Relaxed structures from a DFT study of RuO4 adsorbed on amorphous SiO2 with 4.1 F per nm²

They can include metastable forms and reference structures, such as a clean host or a free molecule. Learned potentials proposed many of the starting structures, and made any amorphous part.

A slab (F6H6O58RuSi29), relaxed in r2SCAN+rVV10 with the first 34 atoms held:
100
Lattice="12.0481 0 0 -0.1842 12.0409 0 0 0 27" pbc="T T F"
H 6.495 8.504 5
H 1.397 2.37 5.221
H 5.891 4.253 5.189
H 11.44 11.547 5.236
O 0.269 11.591 5.618
O 0.771 2.226 5.933
O 8.161 3.645 6.092
H 10.633 4.226 6.212
Si 6.606 3.958 6.436
Si 6.571 8.685 6.449
Si 0.771 0.764 6.654
O 7.192 10.182 6.744
H 2.94 4.14 6.884
Si 9.444 3.98 7.027
O 5.941 2.668 7.147
O 7.549 7.546 7.092
O 5.076 8.57 7.086
O 2.237 0.405 7.21
O 6.488 5.182 7.481
O 9.145 0.083 7.704
O 11.695 0.874 7.784
O 9.067 5.368 7.81
O 3.884 10.753 7.875
O 9.703 2.679 7.951
Si 7.654 6.183 7.968
Si 7.948 10.878 8
Si 3.326 0.06 8.346
Si 10.2 1.178 8.301
Si 4.285 9.267 8.312
O 8.806 9.659 8.647
O 2.967 8.441 8.835
O 6.863 11.426 9.101
O 5.329 9.28 9.562
O 2.308 11.819 9.685
Si 3.046 4.34 8.3
O 3.186 5.936 8.372
Si 5.343 2.511 8.644
O 4.469 1.157 8.654
O 4.376 3.739 8.988
O 1.798 3.666 9.075
O 7.335 6.449 9.532
Si 2.933 6.99 9.547
O 6.528 2.619 9.74
O 10.334 1.147 9.914
Si 9.176 9.517 10.237
O 1.592 6.482 10.276
O 11.717 3.35 10.416
Si 1.282 3.318 10.566
O 4.185 7.054 10.595
O 10.631 10.083 10.61
O 9.004 3.267 10.66
O 9.03 7.993 10.724
Si 7.097 11.549 10.708
Si 10.429 2.487 10.845
Si 7.593 2.508 10.934
Si 5.004 8.426 10.941
Si 7.701 7.1 10.959
Si 1.965 0.291 11.113
O 7.941 0.933 11.084
O 1.918 1.918 11.104
O 8.108 10.372 11.094
O 0.276 11.865 11.396
O 6.443 7.967 11.527
O 1.771 4.444 11.64
O 5.824 11.44 11.709
O 4.277 3.684 11.878
Si 1.423 6.199 11.896
O 4.063 9.283 11.932
Si 11.208 10.839 11.923
O 8.074 5.989 12.066
O 1.476 7.848 12.205
O 2.747 11.651 12.219
O 10.657 2.129 12.394
O 7.038 2.98 12.386
O 0.009 5.865 12.672
O 10.068 11.631 12.76
O 11.835 9.764 12.927
O 2.789 5.998 13.025
Si 3.359 10.332 12.957
Ru 3.443 4.322 13.183
Si 5.858 11.538 13.347
Si 0.949 8.764 13.405
Si 10.139 1.039 13.457
Si 8.645 5.804 13.553
F 9.124 4.308 13.708
O 6.09 1.025 13.841
Si 7.235 2.16 13.78
O 8.654 1.421 13.938
O 2.431 3.183 13.87
O 9.906 6.737 13.904
O 2.229 9.636 13.881
F 7.127 10.772 13.871
O 4.534 10.858 13.933
Si 11.492 6.449 14.074
O 4.613 4.65 14.333
O 0.266 7.778 14.508
F 7.495 6.074 14.579
F 11.078 1.085 14.713
F 6.98 3.145 14.969
F 11.691 5.374 15.204
